Relaxed structures from a DFT study of CH3C(CH2)(CH3)N adsorbed on Mo(110)

They can include metastable forms and reference structures, such as a clean host or a free molecule. Learned potentials proposed many of the starting structures, and made any amorphous part.

A slab (C4H8Mo64N), relaxed in rev-vdW-DF2 with the first 32 atoms held:
77
Lattice="10.9074 0 0 -3.6358 10.2836 0 0 0 25" pbc="T T F"
Mo 0 0 6
Mo 2.727 0 6
Mo 5.454 0 6
Mo 8.181 0 6
Mo -0.909 2.571 6
Mo 1.818 2.571 6
Mo 4.545 2.571 6
Mo 7.272 2.571 6
Mo -1.818 5.142 6
Mo 0.909 5.142 6
Mo 3.636 5.142 6
Mo 6.363 5.142 6
Mo -2.727 7.713 6
Mo 0 7.713 6
Mo 2.727 7.713 6
Mo 5.454 7.713 6
Mo 0.909 1.285 8.226
Mo 3.636 1.285 8.226
Mo 6.363 1.285 8.226
Mo 9.089 1.285 8.226
Mo 0 3.856 8.226
Mo 2.727 3.856 8.226
Mo 5.454 3.856 8.226
Mo 8.181 3.856 8.226
Mo -0.909 6.427 8.226
Mo 1.818 6.427 8.226
Mo 4.545 6.427 8.226
Mo 7.272 6.427 8.226
Mo -1.818 8.998 8.226
Mo 0.909 8.998 8.226
Mo 3.636 8.998 8.226
Mo 6.363 8.998 8.226
Mo 7.268 2.548 10.438
Mo 5.445 7.719 10.447
Mo 0 0.004 10.459
Mo 8.18 -0.001 10.463
Mo 1.817 2.568 10.453
Mo 4.548 2.568 10.458
Mo 9.991 2.566 10.473
Mo 0.912 5.147 10.472
Mo 3.638 5.145 10.453
Mo 6.369 5.137 10.476
Mo 9.091 5.136 10.484
Mo -2.722 7.709 10.475
Mo 0.011 7.715 10.45
Mo 2.731 7.711 10.467
Mo -0.91 10.279 10.461
Mo 1.815 10.28 10.467
Mo 0.917 1.295 12.613
Mo 3.646 1.279 12.597
Mo 6.392 1.296 12.598
Mo 9.083 1.326 12.607
Mo 0.131 3.823 12.646
Mo 2.771 3.844 12.601
Mo 5.441 3.851 12.585
Mo 1.831 6.423 12.611
Mo 4.548 6.42 12.613
Mo -1.81 9.006 12.585
Mo 0.9 8.989 12.591
Mo 3.645 9.002 12.6
Mo 6.372 8.998 12.606
Mo 8.189 3.867 12.659
Mo -0.898 6.38 12.673
Mo 7.183 6.502 12.662
N 8.503 5.507 13.889
C -0.154 5.315 14.568
H 0.129 4.217 14.691
C -1.597 5.484 15.145
H 0.622 5.84 15.151
H -1.381 7.654 15.33
H 8.981 3.356 15.48
C -1.749 6.797 15.919
C 8.881 4.309 16.027
H 8.1 6.976 16.16
H 7.829 4.424 16.332
H -1.397 4.261 16.929
H -1.174 6.75 16.856

A slab (C4H8Mo64N), relaxed in rev-vdW-DF2 with the first 32 atoms held:
77
Lattice="10.9074 0 0 -3.6358 10.2836 0 0 0 25" pbc="T T F"
Mo 0 0 6
Mo 2.727 0 6
Mo 5.454 0 6
Mo 8.181 0 6
Mo -0.909 2.571 6
Mo 1.818 2.571 6
Mo 4.545 2.571 6
Mo 7.272 2.571 6
Mo -1.818 5.142 6
Mo 0.909 5.142 6
Mo 3.636 5.142 6
Mo 6.363 5.142 6
Mo -2.727 7.713 6
Mo 0 7.713 6
Mo 2.727 7.713 6
Mo 5.454 7.713 6
Mo 0.909 1.285 8.226
Mo 3.636 1.285 8.226
Mo 6.363 1.285 8.226
Mo 9.089 1.285 8.226
Mo 0 3.856 8.226
Mo 2.727 3.856 8.226
Mo 5.454 3.856 8.226
Mo 8.181 3.856 8.226
Mo -0.909 6.427 8.226
Mo 1.818 6.427 8.226
Mo 4.545 6.427 8.226
Mo 7.272 6.427 8.226
Mo -1.818 8.998 8.226
Mo 0.909 8.998 8.226
Mo 3.636 8.998 8.226
Mo 6.363 8.998 8.226
Mo 0.917 5.136 10.447
Mo 6.342 5.131 10.438
Mo 0.004 0.004 10.471
Mo 2.725 0.011 10.451
Mo -0.907 2.574 10.452
Mo 1.814 2.574 10.467
Mo 4.542 2.567 10.467
Mo 7.267 2.572 10.458
Mo 3.635 5.141 10.463
Mo 9.082 5.146 10.476
Mo -0.006 7.716 10.476
Mo 2.73 7.714 10.459
Mo 5.451 7.704 10.472
Mo 8.174 7.712 10.484
Mo 1.813 10.281 10.462
Mo 4.542 10.282 10.453
Mo 0.9 1.297 12.61
Mo 3.63 1.273 12.592
Mo 6.353 1.293 12.597
Mo 9.063 1.323 12.601
Mo 8.18 3.842 12.585
Mo -0.009 3.858 12.613
Mo 2.728 3.866 12.6
Mo 5.454 3.887 12.597
Mo 1.815 6.436 12.605
Mo 4.584 6.434 12.606
Mo 0.912 9.008 12.585
Mo 3.642 9.009 12.613
Mo 6.287 9.11 12.645
Mo -0.81 6.369 12.663
Mo 7.277 6.438 12.658
Mo -1.869 8.992 12.674
N -2.19 7.278 13.889
C -3.124 9.334 14.569
H 6.654 9.236 14.691
C -2.487 8.028 15.146
H -2.887 10.239 15.155
H -0.51 8.944 15.341
H 6.52 7.01 15.469
C -1.203 8.319 15.928
C 7.449 7.23 16.021
H -0.687 7.379 16.177
H 7.906 6.275 16.324
H 7.191 7.805 16.924
H -1.443 8.852 16.86

A slab (C4H8Mo64N), relaxed in rev-vdW-DF2 with the first 32 atoms held:
77
Lattice="10.9074 0 0 -3.6358 10.2836 0 0 0 25" pbc="T T F"
Mo 0 0 6
Mo 2.727 0 6
Mo 5.454 0 6
Mo 8.181 0 6
Mo -0.909 2.571 6
Mo 1.818 2.571 6
Mo 4.545 2.571 6
Mo 7.272 2.571 6
Mo -1.818 5.142 6
Mo 0.909 5.142 6
Mo 3.636 5.142 6
Mo 6.363 5.142 6
Mo -2.727 7.713 6
Mo 0 7.713 6
Mo 2.727 7.713 6
Mo 5.454 7.713 6
Mo 0.909 1.285 8.226
Mo 3.636 1.285 8.226
Mo 6.363 1.285 8.226
Mo 9.089 1.285 8.226
Mo 0 3.856 8.226
Mo 2.727 3.856 8.226
Mo 5.454 3.856 8.226
Mo 8.181 3.856 8.226
Mo -0.909 6.427 8.226
Mo 1.818 6.427 8.226
Mo 4.545 6.427 8.226
Mo 7.272 6.427 8.226
Mo -1.818 8.998 8.226
Mo 0.909 8.998 8.226
Mo 3.636 8.998 8.226
Mo 6.363 8.998 8.226
Mo 4.546 2.543 10.437
Mo 0.004 7.716 10.447
Mo 2.717 7.721 10.435
Mo -0.003 0.006 10.465
Mo 5.455 0.002 10.458
Mo -0.91 2.569 10.455
Mo 1.817 2.569 10.469
Mo 7.26 2.571 10.478
Mo 0.909 5.14 10.454
Mo 3.639 5.13 10.471
Mo 6.351 5.118 10.465
Mo 9.087 5.145 10.467
Mo -2.726 7.714 10.459
Mo 5.474 7.712 10.485
Mo -0.909 10.281 10.471
Mo 4.558 10.28 10.475
Mo 9.111 1.247 12.618
Mo 0.893 1.286 12.596
Mo 3.676 1.318 12.604
Mo 6.35 1.351 12.612
Mo 2.735 3.832 12.577
Mo 8.287 3.818 12.585
Mo 0.009 3.861 12.618
Mo -0.886 6.428 12.595
Mo 1.785 6.439 12.595
Mo 4.449 6.466 12.587
Mo -1.783 8.997 12.572
Mo 0.938 8.998 12.604
Mo 3.619 8.993 12.589
Mo 5.514 3.913 12.721
Mo 7.322 6.486 12.691
Mo 6.333 8.958 12.697
N 5.814 5.552 13.895
C 6.899 7.561 14.659
H 6.233 8.449 14.852
C 6.172 6.26 15.161
H 7.829 7.758 15.213
H 8.047 5.179 15.444
H 4.211 7.196 15.366
C 7.116 5.391 15.996
C 4.9 6.566 15.956
H 6.63 4.434 16.239
H 4.374 5.635 16.218
H 7.38 5.903 16.934
H 5.156 7.108 16.879

A slab (C4H8Mo64N), relaxed in rev-vdW-DF2 with the first 32 atoms held:
77
Lattice="10.9074 0 0 -3.6358 10.2836 0 0 0 25" pbc="T T F"
Mo 0 0 6
Mo 2.727 0 6
Mo 5.454 0 6
Mo 8.181 0 6
Mo -0.909 2.571 6
Mo 1.818 2.571 6
Mo 4.545 2.571 6
Mo 7.272 2.571 6
Mo -1.818 5.142 6
Mo 0.909 5.142 6
Mo 3.636 5.142 6
Mo 6.363 5.142 6
Mo -2.727 7.713 6
Mo 0 7.713 6
Mo 2.727 7.713 6
Mo 5.454 7.713 6
Mo 0.909 1.285 8.226
Mo 3.636 1.285 8.226
Mo 6.363 1.285 8.226
Mo 9.089 1.285 8.226
Mo 0 3.856 8.226
Mo 2.727 3.856 8.226
Mo 5.454 3.856 8.226
Mo 8.181 3.856 8.226
Mo -0.909 6.427 8.226
Mo 1.818 6.427 8.226
Mo 4.545 6.427 8.226
Mo 7.272 6.427 8.226
Mo -1.818 8.998 8.226
Mo 0.909 8.998 8.226
Mo 3.636 8.998 8.226
Mo 6.363 8.998 8.226
Mo 1.849 2.583 10.442
Mo 4.563 2.571 10.445
Mo 5.45 7.695 10.445
Mo 2.73 0.01 10.486
Mo 5.453 0.014 10.479
Mo 7.276 2.568 10.465
Mo 9.984 2.572 10.457
Mo 0.907 5.14 10.456
Mo 3.638 5.145 10.468
Mo 6.364 5.137 10.468
Mo 9.089 5.14 10.455
Mo -0.001 7.711 10.463
Mo 2.728 7.716 10.46
Mo 8.182 7.699 10.451
Mo 4.555 10.283 10.477
Mo 7.272 10.274 10.46
Mo 0.814 1.302 12.578
Mo 6.338 1.271 12.609
Mo 2.731 3.839 12.579
Mo 5.44 3.816 12.599
Mo -0.013 3.876 12.587
Mo 8.19 3.855 12.605
Mo -0.903 6.436 12.614
Mo 1.822 6.423 12.609
Mo 4.559 6.426 12.593
Mo 7.292 6.453 12.596
Mo 1.005 8.935 12.604
Mo -1.72 8.956 12.648
Mo 3.653 9.001 12.61
Mo 6.389 9.021 12.627
Mo 3.558 1.239 12.734
Mo 9.086 1.33 12.661
N 2.066 0.351 13.929
C 10.551 0.395 14.433
H 6.571 9.602 14.616
C 1.107 0.458 15.082
H 9.837 0.98 15.05
H 1.127 2.642 15.249
H -2.453 8.594 15.465
C 1.321 1.753 15.869
C -2.32 9.542 16.014
H 2.363 1.803 16.22
H -1.299 9.564 16.425
H 0.652 1.784 16.743
H -3.043 9.57 16.843

A slab (C4H8Mo64N), relaxed in rev-vdW-DF2 with the first 32 atoms held:
77
Lattice="10.9074 0 0 -3.6358 10.2836 0 0 0 25" pbc="T T F"
Mo 0 0 6
Mo 2.727 0 6
Mo 5.454 0 6
Mo 8.181 0 6
Mo -0.909 2.571 6
Mo 1.818 2.571 6
Mo 4.545 2.571 6
Mo 7.272 2.571 6
Mo -1.818 5.142 6
Mo 0.909 5.142 6
Mo 3.636 5.142 6
Mo 6.363 5.142 6
Mo -2.727 7.713 6
Mo 0 7.713 6
Mo 2.727 7.713 6
Mo 5.454 7.713 6
Mo 0.909 1.285 8.226
Mo 3.636 1.285 8.226
Mo 6.363 1.285 8.226
Mo 9.089 1.285 8.226
Mo 0 3.856 8.226
Mo 2.727 3.856 8.226
Mo 5.454 3.856 8.226
Mo 8.181 3.856 8.226
Mo -0.909 6.427 8.226
Mo 1.818 6.427 8.226
Mo 4.545 6.427 8.226
Mo 7.272 6.427 8.226
Mo -1.818 8.998 8.226
Mo 0.909 8.998 8.226
Mo 3.636 8.998 8.226
Mo 6.363 8.998 8.226
Mo 10.896 0.019 10.444
Mo -1.802 5.13 10.447
Mo 3.614 5.147 10.444
Mo 6.343 5.126 10.446
Mo -2.718 7.736 10.446
Mo 2.73 0.006 10.467
Mo 8.191 0.003 10.479
Mo 1.813 2.574 10.467
Mo 4.54 2.566 10.467
Mo 7.277 2.565 10.462
Mo 9.989 2.574 10.467
Mo 0.902 5.15 10.467
Mo 0.008 7.71 10.462
Mo 2.728 7.702 10.479
Mo 5.449 7.716 10.483
Mo 1.822 10.281 10.464
Mo 7.327 6.388 12.502
Mo 0.878 1.274 12.602
Mo 3.635 1.286 12.595
Mo 6.366 1.288 12.62
Mo 9.093 1.272 12.613
Mo 0.018 3.844 12.596
Mo 5.433 3.847 12.564
Mo 2.728 3.889 12.602
Mo 1.832 6.428 12.613
Mo -1.816 9.022 12.564
Mo 0.908 8.994 12.62
Mo 3.557 9.054 12.595
Mo 8.198 3.882 12.66
Mo -0.927 6.402 12.66
Mo 4.589 6.459 12.708
Mo 6.348 8.947 12.707
N 6.13 7.236 13.95
C 8.138 5.817 14.494
H 8.089 4.763 14.869
H -1.791 6.213 14.867
C 6.935 6.669 15.108
H 5.657 4.925 15.342
H -2.751 8.455 15.335
C 6.029 5.772 15.945
C 7.482 7.824 15.941
H 5.157 6.341 16.302
H 6.656 8.458 16.298
H 6.577 5.369 16.81
H 8.045 7.444 16.806
